Relaxed point defects in ScHf2N2 (Immm)

Each is one defect in a periodic cell, named by the atoms that it adds and removes. Nearby atoms may have rearranged, and its site needn't be the most stable one. Unless it was free, the lattice is the bulk crystal's, which may come from another functional.

W in place of one Sc atom (Hf20N20Sc9W), relaxed in r2SCAN:
50
Lattice="-3.2463 8.8859 0 -4.8695 -6.6644 -4.8682 -8.1159 -2.2215 4.8682" pbc="T T T"
N -6.481 -6.667 -3.277
N -6.492 -2.223 -3.254
N -6.505 2.221 -3.279
Hf -6.468 -4.448 -3.159
Hf -9.722 0.002 -3.16
Hf -6.511 0.002 -3.162
Hf -6.506 4.445 -3.155
Hf -8.102 -6.664 -1.769
Hf -11.359 -2.213 -1.753
Hf -8.109 -2.223 -1.772
Hf -4.871 -2.218 -1.759
Hf -8.115 2.219 -1.786
Hf -4.884 2.22 -1.772
N -4.868 -4.45 -1.638
N -11.36 -4.437 -1.618
N -8.104 -4.444 -1.63
N -11.346 0.003 -1.629
N -8.117 0.006 -1.638
N -4.885 0.004 -1.626
N -4.886 4.437 -1.635
Sc -12.978 -4.393 0.006
Sc -9.729 -4.432 0.007
Sc -6.493 -4.443 0
Sc -12.969 -0.003 -0.001
Sc -9.737 0.001 0.002
Sc -6.495 -0.001 -0.002
Sc -3.263 0.003 0.001
W 0 0 0
Sc -6.503 4.432 -0.007
Sc -3.254 4.393 -0.006
N -11.346 -4.437 1.635
N -11.347 -0.004 1.626
N -8.115 -0.006 1.638
N -4.885 -0.003 1.629
N -8.128 4.444 1.63
N -4.872 4.437 1.618
N -11.364 4.45 1.638
Hf -11.348 -2.22 1.772
Hf -8.117 -2.219 1.786
Hf -11.361 2.218 1.759
Hf -8.123 2.223 1.772
Hf -4.873 2.213 1.753
Hf -8.13 6.664 1.769
Hf -9.725 -4.445 3.155
Hf -9.721 -0.002 3.162
Hf -6.51 -0.002 3.16
Hf -9.763 4.448 3.159
N -9.727 -2.221 3.279
N -9.739 2.223 3.254
N -9.751 6.667 3.277

W in place of one Hf atom (Hf19N20Sc10W), relaxed in r2SCAN:
50
Lattice="-3.2463 8.8859 0 -4.8695 -6.6644 -4.8682 -8.1159 -2.2215 4.8682" pbc="T T T"
Sc -4.869 -6.654 -4.857
N -6.527 -6.662 -3.295
N -6.458 2.217 -3.293
N -6.492 -2.223 -3.221
Hf -6.463 -4.472 -3.099
Hf -9.712 0.03 -3.112
Hf -6.52 0.028 -3.106
Hf -6.523 4.407 -3.102
W -8.118 2.221 -1.831
Hf -8.097 -6.663 -1.738
Hf -11.366 -2.219 -1.74
Hf -8.111 -2.202 -1.727
Hf -4.869 -2.239 -1.727
Hf -4.889 2.22 -1.735
N -11.366 -4.441 -1.607
N -8.098 -4.437 -1.624
N -11.354 0.01 -1.643
N -8.118 0.022 -1.612
N -4.879 -0.003 -1.636
N -8.116 4.421 -1.601
N -4.886 4.434 -1.619
Sc -12.989 -4.457 0.008
Sc -9.744 -4.471 0.013
Sc -12.987 0.014 -0.007
Sc -3.247 0.02 -0.004
Sc -9.724 0.09 -0.008
Sc -6.506 0.09 -0.008
Sc -9.724 4.354 -0.002
Sc -6.503 4.361 0.001
Sc -3.242 4.432 0.019
N -11.371 -4.458 1.637
N -11.372 -0.003 1.627
N -8.116 0.003 1.605
N -4.859 0.005 1.622
N -11.365 4.438 1.629
N -8.11 4.442 1.613
N -4.863 4.454 1.645
Hf -11.36 -2.221 1.746
Hf -8.117 -2.223 1.736
Hf -8.113 2.223 1.722
Hf -8.12 6.668 1.737
Hf -11.361 2.218 1.773
Hf -4.871 2.225 1.776
Hf -9.745 -4.448 3.124
Hf -9.741 0.003 3.111
Hf -6.489 0.005 3.108
Hf -9.733 4.439 3.119
N -9.733 -2.22 3.228
N -6.498 -2.22 3.223
N -9.735 2.221 3.262

W in place of one N atom (Hf20N19Sc10W), relaxed in r2SCAN:
50
Lattice="-3.2463 8.8859 0 -4.8695 -6.6644 -4.8682 -8.1159 -2.2215 4.8682" pbc="T T T"
N -6.589 -6.674 -3.227
N -6.496 -2.297 -3.227
Hf -9.692 -0.008 -3.184
Hf -6.492 -4.459 -3.105
Hf -6.495 -0.147 -3.037
Hf -6.496 4.573 -3.05
Hf -11.329 -2.224 -1.771
Hf -8.121 2.218 -1.785
Hf -4.855 2.239 -1.799
Hf -8.114 -6.65 -1.74
Hf -8.122 -2.264 -1.713
Hf -4.88 -2.235 -1.68
N -11.216 -0.002 -1.733
N -8.116 -4.463 -1.591
N -11.36 -4.447 -1.609
N -8.116 -0.037 -1.602
N -4.87 -0.014 -1.595
N -8.13 4.449 -1.573
N -4.839 4.482 -1.615
Sc -12.538 0.037 -0.129
Sc -0.438 0.03 -0.125
Sc -12.992 -4.454 0.035
Sc -9.728 -4.39 0.011
Sc -9.643 0.004 0.006
Sc -3.334 0.015 0.011
Sc -6.49 4.448 0.018
Sc -3.235 4.38 0.022
Sc -6.491 -0.047 0.068
Sc -9.733 4.47 0.063
W -14.605 -0.013 0.94
N -11.371 -4.367 1.626
N -11.254 0.027 1.63
N -4.85 4.432 1.6
Hf -11.407 -2.197 1.696
N -8.092 0.019 1.654
N -4.882 0.01 1.659
N -8.107 4.434 1.66
N -11.351 4.451 1.665
Hf -8.071 -2.221 1.775
Hf -8.104 2.236 1.79
Hf -4.879 2.212 1.775
Hf -11.333 2.256 1.755
Hf -8.139 6.657 1.775
Hf -9.744 -4.418 3.107
N -9.875 -2.191 3.138
Hf -9.73 0.023 3.115
Hf -6.487 -0.044 3.252
N -9.726 2.237 3.266
Hf -9.726 4.502 3.273
N -9.731 6.671 3.461
